Relaxed structures: F-43m InP(100) on I41/a BaWO4(001)

2 cells of InP(100) on 1 of BaWO4(001), with [001] along [100]; the film is strained by −4.7% and −4.7% in the plane and +5.2% along its normal. The learned potential PET-MAD placed the film on the substrate, for up to three pairs of terminations. DFT then relaxed up to 6 Å on each side of the interface, with the rest of the substrate held and the rest of the film rigid, and the same atoms of each slab alone.

The interface (6 Ba, 16 In, 24 O, 16 P and 6 W atoms), relaxed in r2SCAN+rVV10:
68
Lattice="5.609 0 0 0 5.609 0 0 0 57.6" pbc="T T F"
O 4.385 2.014 7.151
O 1.208 3.602 7.151
Ba 2.805 5.607 8.071
W 5.605 2.802 8.156
O 0.81 1.493 9.09
O 4.795 4.106 9.101
O 3.533 1.507 10.226
O 2.076 4.098 10.225
Ba 0.001 0 11.213
W 2.805 2.803 11.215
O 1.509 2.088 12.212
O 4.1 3.521 12.212
O 4.1 0.717 13.352
O 1.509 4.892 13.352
W 2.804 0 14.352
Ba 0 2.804 14.352
O 2.088 1.295 15.352
O 3.521 4.314 15.352
O 4.892 1.295 16.492
O 0.717 4.314 16.492
W 0 0 17.492
Ba 2.804 2.804 17.492
O 1.295 0.717 18.492
O 4.314 4.892 18.492
O 4.314 2.088 19.633
O 1.295 3.521 19.633
W 0.001 2.804 20.63
Ba 2.805 5.608 20.62
O 0.708 1.509 21.633
O 4.904 4.099 21.634
O 3.521 1.503 22.756
O 2.094 4.106 22.762
W 2.809 2.803 23.739
Ba 0.002 5.608 23.834
O 1.46 2.083 24.67
O 4.161 3.518 24.669
In 0.006 2.801 26.397
P 3.998 1.058 26.855
P 1.625 4.542 26.854
In 2.811 2.8 28.379
In 0.007 5.605 28.533
P 1.428 1.44 30.011
P 4.196 4.159 30.011
In 0.007 2.8 31.556
In 2.812 5.604 31.556
P 4.214 1.397 33.104
P 1.41 4.202 33.104
In 2.812 2.8 34.653
In 0.007 5.604 34.653
P 1.41 1.397 36.201
P 4.214 4.202 36.201
In 0.007 2.8 37.749
In 2.812 5.604 37.749
P 4.214 1.397 39.297
P 1.41 4.202 39.297
In 2.812 2.8 40.846
In 0.007 5.604 40.846
P 1.41 1.397 42.394
P 4.214 4.202 42.394
In 0.007 2.8 43.942
In 2.812 5.604 43.942
P 4.208 1.335 45.489
P 1.421 4.258 45.488
In 2.809 2.787 46.992
In 0.003 5.594 47.122
P 0.814 2.023 48.576
P 4.811 3.566 48.557
In 2.587 3.337 50.437

The strained slab of F-43m InP(100) alone (16 In and 16 P atoms), relaxed in r2SCAN+rVV10:
32
Lattice="5.609 0 0 0 5.609 0 0 0 38.4" pbc="T T F"
In 0.01 2.794 7.222
P 3.947 1.124 7.543
P 1.68 4.465 7.543
In 2.813 2.793 9.172
In 0.008 5.598 9.172
P 1.405 1.397 10.73
P 4.222 4.189 10.73
In 0.008 2.792 12.275
In 2.812 5.597 12.275
P 4.215 1.39 13.823
P 1.41 4.194 13.823
In 2.812 2.792 15.371
In 0.008 5.597 15.371
P 1.41 1.39 16.919
P 4.215 4.194 16.919
In 0.008 2.792 18.468
In 2.812 5.597 18.468
P 4.215 1.39 20.016
P 1.41 4.194 20.016
In 2.812 2.792 21.564
In 0.008 5.597 21.564
P 1.41 1.39 23.112
P 4.215 4.194 23.112
In 0.008 2.792 24.661
In 2.812 5.597 24.661
P 4.209 1.328 26.207
P 1.421 4.25 26.207
In 2.809 2.779 27.711
In 0.003 5.586 27.84
P 0.815 2.015 29.295
P 4.811 3.558 29.275
In 2.587 3.329 31.155

The interface (6 Ba, 16 In, 24 O, 16 P and 6 W atoms), relaxed in r2SCAN+rVV10:
68
Lattice="5.609 0 0 0 5.609 0 0 0 57.6" pbc="T T F"
O 4.385 2.014 6.874
O 1.208 3.602 6.874
Ba 2.805 5.607 7.794
W 5.605 2.802 7.879
O 0.81 1.493 8.813
O 4.795 4.106 8.824
O 3.533 1.507 9.95
O 2.076 4.098 9.948
Ba 0.001 0 10.936
W 2.805 2.803 10.938
O 1.509 2.088 11.935
O 4.1 3.521 11.935
O 4.1 0.717 13.076
O 1.509 4.892 13.076
W 2.804 0 14.075
Ba 0 2.804 14.075
O 2.088 1.295 15.075
O 3.521 4.314 15.075
O 4.892 1.295 16.216
O 0.717 4.314 16.216
W 0 0 17.216
Ba 2.804 2.804 17.216
O 1.295 0.717 18.215
O 4.314 4.892 18.215
O 4.314 2.088 19.356
O 1.295 3.521 19.356
W 5.608 2.807 20.342
Ba 2.784 0.057 20.414
O 0.641 1.487 21.349
O 4.989 4.155 21.321
O 3.327 1.736 22.769
O 2.596 4.464 22.804
Ba 5.273 5.607 23.509
W 2.568 2.986 23.795
O 0.828 2.78 24.035
O 3.647 3.427 25.23
P 1.972 0.546 25.583
In 2.994 4.453 27.016
In 0.666 1.357 27.424
P 4.568 0.073 28.696
P 1.858 3.053 28.799
In 3.275 1.572 30.283
In 0.417 4.422 30.322
P 1.846 0.191 31.85
P 4.65 2.995 31.85
In 0.443 1.593 33.398
In 3.248 4.397 33.398
P 4.65 0.191 34.947
P 1.846 2.995 34.947
In 3.248 1.593 36.495
In 0.443 4.397 36.495
P 1.846 0.191 38.043
P 4.65 2.995 38.043
In 0.443 1.593 39.591
In 3.248 4.397 39.591
P 4.65 0.191 41.14
P 1.846 2.995 41.14
In 3.248 1.593 42.688
In 0.443 4.397 42.688
P 1.846 0.191 44.236
P 4.65 2.995 44.236
In 0.454 1.581 45.782
In 3.239 4.411 45.787
P 1.847 2.991 47.348
P 4.65 0.199 47.351
In 3.536 1.88 48.871
In 0.164 4.115 48.855
P 4.634 3.031 50.712

The strained slab of F-43m InP(100) alone (16 In and 16 P atoms), relaxed in r2SCAN+rVV10:
32
Lattice="5.609 0 0 0 5.609 0 0 0 38.4" pbc="T T F"
P 1.803 0.174 6.522
In 0.716 1.315 8.373
In 2.946 4.695 8.371
P 4.631 0.202 9.9
P 1.831 3.003 9.899
In 3.234 1.606 11.465
In 0.414 4.395 11.461
P 1.825 0.195 13.011
P 4.63 3 13.011
In 0.423 1.597 14.559
In 3.227 4.402 14.559
P 4.63 0.195 16.107
P 1.825 3 16.107
In 3.227 1.597 17.655
In 0.423 4.402 17.655
P 1.825 0.195 19.204
P 4.63 3 19.204
In 0.423 1.597 20.752
In 3.227 4.402 20.752
P 4.63 0.195 22.3
P 1.825 3 22.3
In 3.227 1.597 23.848
In 0.423 4.402 23.848
P 1.825 0.195 25.396
P 4.63 3 25.396
In 0.434 1.586 26.943
In 3.219 4.415 26.947
P 4.63 0.203 28.511
P 1.826 2.996 28.509
In 3.515 1.885 30.032
In 0.143 4.12 30.016
P 4.613 3.035 31.872
